Relaxed surfaces of SbBeLi (R3m)

Miller indices refer to the conventional cell with roughly a = 4.1 Å, c = 50.7 Å. A slab's termination, or an adsorbate's site, needn't be the most stable one. Unless it was free, the lattice is the bulk crystal's, which may come from another functional.

A (0001) slab (5 Be, 5 Li and 5 Sb atoms), relaxed in r2SCAN+rVV10 with the first 6 atoms held:
15
Lattice="4.1486 0 0 -2.0743 3.5928 0 0 0 30.2842" pbc="T T F"
Sb 0 0 12.196
Be 0 2.395 13.031
Li 2.074 1.198 13.959
Sb 0 2.395 15.59
Be 0 0 16.386
Li 2.074 1.198 17.276
Li 0 0 7.285
Sb 2.074 1.198 8.77
Be 0 0 9.685
Li 0 2.395 10.489
Sb 0 0 18.946
Be 2.074 1.198 19.786
Li 0 2.395 20.781
Sb 2.074 1.198 22.444
Be 0 0 22.619

A (11-20) slab (25 Be, 25 Li and 25 Sb atoms), relaxed in r2SCAN+rVV10:
75
Lattice="7.1856 0 0 2.3952 16.9011 0 0 0 22.5772" pbc="T T F"
Sb 4.832 3.348 6.987
Li 7.152 4.989 6.973
Sb 4.754 10.132 7.006
Li 2.415 11.784 7.041
Sb 7.172 13.493 7.011
Li 4.85 15.121 6.968
Li 2.376 1.692 7.12
Sb 2.383 6.688 7.083
Li 7.211 8.46 7.123
Sb 2.43 16.823 7.077
Be 5.057 0.958 7.318
Be 4.54 7.736 7.325
Be 6.935 11.126 7.4
Be 2.668 4.325 7.464
Be 2.152 14.458 7.463
Sb 6 6.735 9.131
Sb 5.989 16.883 9.134
Be 1.191 0.741 9.166
Sb 1.176 3.329 9.176
Be 5.941 4.178 9.17
Be 1.212 7.502 9.165
Sb 8.397 10.097 9.165
Be 3.624 10.939 9.186
Sb 3.64 13.473 9.175
Be 6.054 14.323 9.178
Li 8.318 15.505 9.349
Li 6.064 1.731 9.352
Li 3.672 5.364 9.361
Li 3.516 8.492 9.355
Li 5.915 11.866 9.389
Be 4.799 0.771 11.289
Li 2.38 1.65 11.289
Sb 4.774 3.355 11.289
Be 2.387 4.194 11.289
Li 7.132 5.097 11.289
Sb 2.347 6.75 11.289
Be 4.793 7.518 11.289
Li 7.212 8.407 11.289
Sb 4.803 10.087 11.289
Be 7.216 10.955 11.289
Li 2.445 11.783 11.289
Sb 7.227 13.508 11.289
Be 2.422 14.335 11.289
Li 4.863 15.245 11.289
Sb 2.454 16.889 11.289
Li 6.064 1.731 13.225
Li 3.672 5.364 13.216
Li 3.516 8.492 13.223
Li 5.915 11.866 13.188
Li 8.318 15.505 13.228
Be 1.191 0.741 13.411
Sb 1.176 3.329 13.401
Be 5.941 4.178 13.407
Sb 6 6.735 13.446
Be 1.212 7.502 13.412
Sb 8.397 10.097 13.412
Be 3.624 10.939 13.391
Sb 3.64 13.473 13.402
Be 6.054 14.323 13.399
Sb 5.989 16.883 13.444
Be 2.668 4.325 15.113
Be 2.152 14.458 15.114
Be 6.935 11.126 15.177
Be 5.057 0.958 15.259
Be 4.54 7.736 15.252
Li 2.376 1.692 15.458
Sb 2.383 6.688 15.495
Li 7.211 8.46 15.454
Li 2.415 11.784 15.536
Sb 2.43 16.823 15.5
Sb 4.832 3.348 15.591
Li 7.152 4.989 15.604
Sb 4.754 10.132 15.571
Sb 7.172 13.493 15.566
Li 4.85 15.121 15.609

A (0001) slab (5 Be, 5 Li and 5 Sb atoms), relaxed in r2SCAN+rVV10 with the first 6 atoms held:
15
Lattice="4.1486 0 0 -2.0743 3.5928 0 0 0 30.2914" pbc="T T F"
Sb 0 0 12.213
Be 0 2.395 13.008
Li 2.074 1.198 13.905
Sb 0 2.395 15.572
Be 2.074 1.198 16.425
Li 0 0 17.267
Li 0 0 7.28
Sb 0 2.395 8.77
Be 0 0 9.674
Li 2.074 1.198 10.568
Sb 2.074 1.198 18.959
Be 0 0 19.79
Li 0 2.395 20.784
Sb 0 0 22.452
Be 2.074 1.198 22.621

A (11-23) slab (25 Be, 25 Li and 25 Sb atoms), relaxed in r2SCAN+rVV10 with the first 29 atoms held:
75
Lattice="7.1856 0 0 -1.1976 17.0279 0 0 0 24.465" pbc="T T F"
Be 4.79 0.297 10.325
Li 2.395 1.18 10.434
Sb 4.79 2.84 10.637
Be 2.395 3.676 10.74
Li 0 4.597 10.853
Sb 2.395 6.215 11.052
Be 4.79 7.004 11.148
Li 0 7.894 11.258
Sb 4.79 9.549 11.461
Be 0 10.395 11.565
Li 2.395 11.231 11.667
Sb 0 12.913 11.874
Be 2.395 13.742 11.975
Li 4.79 14.662 12.088
Sb 2.395 16.281 12.287
Be 1.198 0.044 12.384
Li 5.988 0.927 12.492
Sb 1.198 2.588 12.696
Be 5.988 3.423 12.799
Li 3.593 4.345 12.912
Sb 5.988 5.963 13.11
Be 1.198 6.751 13.207
Li 3.593 7.642 13.317
Sb 1.198 9.297 13.52
Be 3.593 10.143 13.624
Li 5.988 10.978 13.726
Sb 3.593 12.66 13.932
Be 5.988 13.489 14.034
Li 1.198 14.41 14.147
Sb 4.665 10.308 7.224
Li 6.562 8.439 7.339
Li 2.366 11.808 7.449
Sb 0.009 13.506 7.648
Be -0.324 11.115 7.667
Li 4.833 15.003 7.75
Sb 2.447 16.756 8.126
Be 2.172 14.373 8.224
Be 1.438 0.652 8.402
Li 5.951 1.391 8.358
Sb 1.238 3.078 8.414
Li 3.499 4.762 8.643
Be 6.223 3.934 8.923
Li 3.922 8.203 8.886
Sb 6.022 6.31 8.957
Be 1.056 7.304 9.262
Sb 1.197 9.767 9.278
Be 3.593 10.633 9.457
Li 5.859 11.512 9.742
Sb 3.6 13.157 9.811
Be 6.014 13.989 9.887
Li 1.1 15.089 10.2
Sb 5.971 16.529 10.155
Li 2.498 0.741 14.394
Sb 6.012 16.016 14.439
Be 3.587 16.749 14.474
Li 0.081 4.324 14.617
Sb 4.799 2.295 14.764
Be 2.39 3.184 14.846
Sb 2.455 5.689 15.209
Be 4.826 6.519 15.388
Be -0.233 10.033 15.521
Li 0.036 7.329 15.559
Sb 4.755 9.041 15.686
Li 2.44 10.644 15.868
Be 2.195 13.355 15.879
Sb -0.007 12.375 16.124
Be 0.305 16.702 16.335
Li 4.883 13.969 16.38
Be 6.298 3.118 16.547
Sb 2.458 15.685 16.496
Li 5.911 0.438 16.65
Be 1.007 4.481 16.798
Sb 1.286 2.052 16.972
Li 3.745 3.836 17.074
Sb 6.047 5.359 17.302

A (11-26) slab (30 Be, 30 Li and 30 Sb atoms), relaxed in r2SCAN+rVV10 with the first 33 atoms held:
90
Lattice="7.1856 0 0 2.3952 17.4028 0 0 0 26.1592" pbc="T T F"
Be 3.593 15.715 10.961
Sb 4.79 7.86 11.169
Li 8.383 16.579 11.173
Be 7.186 8.688 11.372
Sb 1.198 0.801 11.572
Li 2.395 9.506 11.573
Be 5.988 1.619 11.773
Li 3.593 2.52 11.994
Sb 7.186 11.151 11.977
Be 2.395 11.962 12.176
Sb 5.988 4.103 12.383
Li 4.79 12.863 12.397
Be 1.198 4.875 12.572
Li 3.593 5.746 12.786
Sb 2.395 14.447 12.786
Be 7.186 15.221 12.976
Sb 1.198 7.366 13.184
Li 4.79 16.085 13.188
Be 3.593 8.193 13.387
Sb 4.79 0.307 13.587
Li 5.988 9.011 13.587
Be 2.395 1.124 13.787
Li 7.186 2.026 14.009
Sb 3.593 10.657 13.991
Be 5.988 11.468 14.19
Sb 2.395 3.609 14.397
Li 8.383 12.368 14.412
Be 4.79 4.381 14.587
Li 7.186 5.252 14.801
Sb 5.988 13.953 14.8
Be 3.593 14.726 14.99
Sb 4.79 6.871 15.198
Li 8.383 15.59 15.202
Sb 4.666 9.052 7.125
Li 6.636 0.107 7.342
Li 2.315 10.455 7.416
Sb 1.348 1.963 7.464
Be 6.867 9.691 7.618
Li 3.606 3.521 7.749
Sb 7.14 12.123 7.851
Li 4.773 13.53 8.015
Be 6.338 2.657 8.084
Sb 6.012 5.022 8.341
Li 3.864 6.787 8.405
Be 2.096 12.896 8.547
Be 0.999 5.926 8.765
Sb 2.345 15.254 8.781
Li 4.502 17.097 8.846
Sb 1.172 8.331 9.101
Be 7.319 16.217 9.129
Be 3.55 9.16 9.321
Sb 4.785 1.249 9.456
Be 2.405 2.114 9.711
Li 5.838 9.992 9.674
Sb 3.584 11.617 9.977
Li 7.362 3.187 10.138
Be 5.978 12.441 10.128
Sb 2.45 4.629 10.336
Be 4.789 5.394 10.507
Li 8.217 13.465 10.604
Sb 5.921 14.94 10.684
Li 7.087 6.256 10.89
Be 7.177 7.675 15.395
Li 2.282 8.618 15.447
Sb 3.597 17.178 15.643
Li 3.667 1.739 15.714
Be 5.98 0.627 15.818
Sb 7.168 10.128 16.035
Li 4.7 12.108 16.1
Be 2.389 10.994 16.194
Sb 6.031 3.098 16.492
Be 1.284 3.848 16.602
Sb 2.337 13.432 16.881
Li 3.671 4.686 17.015
Be 7.135 14.082 17.107
Be 3.364 7.344 17.188
Sb 1.172 6.356 17.269
Be 2.664 0.369 17.52
Li 4.688 15.001 17.47
Li 6.01 7.974 17.674
Sb 7.238 16.709 17.742
Be 5.682 10.713 17.895
Be 4.572 1.704 17.962
Li 7.29 0.887 18.107
Sb 3.513 9.61 18.149
Be 3.785 12.029 18.299
Sb 2.389 2.533 18.535
Li 8.24 11.32 18.509
Li 7.35 4.312 18.799
Sb 5.936 12.858 18.93
